Relaxed point defects in Sn3As2Te2S4 (R-3m)

Each is one defect in a periodic cell, named by the atoms that it adds and removes. Nearby atoms may have rearranged, and its site needn't be the most stable one. Unless it was free, the lattice is the bulk crystal's, which may come from another functional.

One S vacancy (As14S27Sn21Te14, charge +2), relaxed in r2SCAN+rVV10:
76
Lattice="-7.9975 -6.9261 0 1.9994 -10.3891 0 -3.9988 -2.3087 19.6701" pbc="T T T"
Sn 1.926 -10.441 0.012
Sn -2.01 -10.314 0.032
Sn 0.059 -6.953 0.04
Sn -3.98 -6.774 0.004
Sn -5.995 -10.394 0.068
Sn -2.133 -3.49 0.055
S -6.116 -14.973 1.747
S -4.052 -11.464 1.711
S 0.047 -11.478 1.67
S -5.951 -8.146 1.749
S 0.102 -4.564 1.709
S -2.009 -8.209 1.756
Sn -5.896 -5.771 3.338
Sn -1.972 -12.869 3.369
Sn -6.036 -12.696 3.389
Sn -3.954 -9.331 3.38
Sn -7.942 -9.196 3.391
Sn 0.027 -9.235 3.403
Sn -2.052 -5.754 3.375
S -2.011 -10.75 4.861
S -7.71 -6.829 4.864
S -0.194 -6.773 4.861
S -3.903 -13.882 5.094
S -6.059 -10.394 5.088
S -4.01 -6.791 5.091
S -2.041 -3.534 5.054
As -3.984 -4.734 6.512
As -3.917 -11.665 6.593
As -0.046 -11.704 6.628
As -7.897 -11.533 6.587
As -5.953 -8.158 6.592
As -5.886 -15.058 6.671
As -1.963 -8.058 6.761
Te -7.967 -16.193 8.16
Te -5.958 -12.69 8.185
Te -1.948 -12.687 8.221
Te -7.971 -9.226 8.184
Te -3.955 -9.249 8.199
Te -6.007 -5.763 8.199
Te -1.97 -5.782 8.21
Te -8.033 -13.894 11.393
Te -5.983 -10.365 11.444
Te -4.044 -6.891 11.419
Te -2.026 -3.466 11.426
Te -4.053 -13.838 11.48
Te -2.026 -10.388 11.474
Te -8.037 -6.927 11.476
As -4.051 -11.499 12.932
As -10.075 -8.145 12.948
As -5.935 -8.036 12.937
As -6.14 -14.912 13
As -2.009 -7.971 13.049
As -8.097 -11.524 13.131
As -4.041 -4.567 13.082
S -9.956 -12.644 14.458
S -8.11 -15.944 14.697
S -6.134 -12.725 14.656
S -1.934 -12.732 14.669
S -8.107 -9.451 14.679
S -4.028 -9.117 14.681
S -5.814 -5.729 14.714
Sn -8.041 -13.823 16.233
Sn -8.011 -6.903 16.231
Sn -4.034 -6.907 16.243
Sn -4.045 -13.857 16.296
Sn -10.005 -10.38 16.262
Sn -6.004 -10.356 16.285
Sn -2.035 -10.382 16.264
S -6.017 -7.981 17.834
S -6.06 -15.113 17.903
S -9.883 -8.061 17.881
S -3.957 -11.521 18.06
S -7.88 -11.185 18.226
S -4.356 -4.684 18.24
S -9.812 -15.27 18.268
Sn -7.899 -16.27 19.661

One interstitial H atom (As14HS28Sn21Te14, charge +1), loosely relaxed in r2SCAN+rVV10:
78
Lattice="-7.9975 -6.9261 0 1.9994 -10.3891 0 -3.9988 -2.3087 19.6701" pbc="T T T"
S -5.938 -15.032 1.646
S 0.038 -4.56 1.619
S 0.017 -11.504 1.745
S -1.987 -8.123 1.746
S -5.996 -8.02 1.692
S -3.984 -4.648 1.661
S -3.984 -11.533 1.793
Sn -0.139 -9.188 3.244
Sn -8.014 -9.272 3.336
Sn -5.98 -5.743 3.274
Sn -5.978 -12.678 3.408
Sn -1.972 -12.668 3.413
Sn -2.019 -5.77 3.432
Sn -4.025 -9.256 3.477
S -8.058 -6.876 4.922
S -1.968 -10.41 4.995
S -4.004 -13.776 5.087
S -5.963 -10.473 5.051
S -3.916 -6.895 5.083
S -0.021 -6.924 5.133
S -1.941 -3.508 5.058
H -7.011 -7.446 5.587
As -3.975 -11.726 6.544
As -7.954 -11.626 6.569
As -1.896 -8.081 6.643
As -3.917 -4.745 6.602
As -5.987 -15.011 6.664
As 0.006 -11.639 6.682
As -5.799 -8.226 6.967
Te -7.953 -16.176 8.224
Te -5.94 -12.72 8.218
Te -1.953 -12.711 8.23
Te -5.947 -5.754 8.234
Te -1.95 -5.754 8.213
Te -7.962 -9.268 8.279
Te -3.839 -9.318 8.334
Te -8.027 -13.85 11.431
Te -4.021 -13.849 11.438
Te -6.022 -10.395 11.433
Te -2.02 -10.396 11.444
Te -8.025 -6.926 11.431
Te -4.034 -6.92 11.436
Te -2.032 -3.457 11.434
As -6.064 -14.969 12.999
As -8.081 -11.515 12.988
As -4.052 -11.499 13
As -2.088 -8.057 12.996
As -10.051 -8.045 13.036
As -6.076 -8.039 12.986
As -4.063 -4.571 13.001
S -8.002 -16.162 14.608
S -9.993 -12.665 14.613
S -6.002 -12.694 14.629
S -1.992 -12.672 14.603
S -8.023 -9.202 14.608
S -3.967 -9.218 14.605
S -6.018 -5.759 14.605
Sn -4.034 -13.857 16.199
Sn -8.026 -13.839 16.192
Sn -10.027 -10.395 16.193
Sn -6.036 -10.397 16.197
Sn -2.046 -10.384 16.197
Sn -8.035 -6.914 16.184
Sn -4.031 -6.911 16.197
S -5.976 -14.972 17.928
S -7.949 -11.531 17.902
S -4.027 -11.53 17.936
S -10.018 -15.002 17.978
S -9.958 -8.068 18.012
S -5.965 -8.053 17.966
S -3.964 -4.641 17.969
Sn -8.017 -16.149 19.631
Sn -10.023 -12.698 19.629
Sn -6.038 -12.704 19.582
Sn -2.007 -12.688 19.63
Sn -8.03 -9.221 19.608
Sn -4.015 -9.217 19.583
Sn -6.008 -5.777 19.597

One interstitial H atom (As14HS28Sn21Te14, charge -1), loosely relaxed in r2SCAN+rVV10:
78
Lattice="-7.9975 -6.9261 0 1.9994 -10.3891 0 -3.9988 -2.3087 19.6701" pbc="T T T"
Sn -1.978 -10.384 0.007
S 0.018 -11.479 1.469
S -6.045 -8.165 1.498
S -4.059 -4.602 1.508
S -3.844 -11.51 1.717
S 0.018 -4.676 1.655
S -6.033 -15.04 1.815
S -1.841 -8.147 1.878
Sn -5.982 -12.765 3.438
Sn -2.043 -12.75 3.427
Sn -3.955 -9.263 3.374
Sn -7.995 -9.202 3.422
Sn -5.959 -5.759 3.411
Sn -1.881 -5.809 3.44
Sn 0.066 -9.195 3.455
S -3.927 -13.941 4.892
S 0.054 -6.877 4.941
S -2.142 -10.436 4.995
S -6.081 -10.337 4.993
S -7.752 -7.02 5.093
S -3.977 -6.951 5.096
S -1.909 -3.498 5.074
As -6.063 -8.075 6.448
As -0.03 -11.664 6.629
As -7.966 -11.458 6.596
As -3.905 -11.467 6.642
As -3.92 -4.81 6.579
As -2.004 -8.159 6.687
As -5.923 -14.941 7.773
Te -1.972 -12.77 8.137
Te -3.922 -9.306 8.201
Te -8.033 -9.172 8.166
Te -1.939 -5.794 8.191
Te -0.27 -9.437 8.337
Te -5.653 -6.013 8.334
Te -5.981 -12.183 8.39
H -5.961 -14.957 9.31
Te -8.069 -13.843 11.417
Te -4.063 -13.844 11.385
Te -2.028 -10.412 11.441
Te -4.027 -6.972 11.431
Te -8.039 -6.925 11.418
Te -2.053 -3.446 11.402
Te -6.062 -10.321 11.461
As -8.126 -11.499 12.948
As -6.062 -8.012 12.943
As -4.034 -11.525 12.99
As -2.071 -8.052 12.987
As -10.014 -8.013 12.987
As -4.157 -4.468 13.041
As -6.064 -14.917 13.085
S -2.137 -12.762 14.458
S -6.047 -5.638 14.524
S -7.952 -16.159 14.564
S -6.005 -12.762 14.569
S -9.984 -12.669 14.61
S -8.049 -9.188 14.631
S -3.963 -9.248 14.635
Sn -8.052 -13.827 16.191
Sn -4.037 -13.829 16.199
Sn -9.999 -10.4 16.205
Sn -6.031 -10.386 16.22
Sn -2.054 -10.361 16.199
Sn -8.002 -6.942 16.197
Sn -4.035 -6.928 16.197
S -10.105 -15.071 17.75
S -8.098 -11.523 17.786
S -3.996 -11.503 17.849
S -5.951 -8.14 17.891
S -6.03 -14.989 18.042
S -9.798 -8.053 17.982
S -3.954 -4.632 18.002
Sn -7.93 -16.147 19.633
Sn -10.016 -12.69 19.646
Sn -8.011 -9.224 19.614
Sn -5.999 -5.761 19.642
Sn -4.015 -2.33 19.607
Sn -3.97 -9.239 19.651
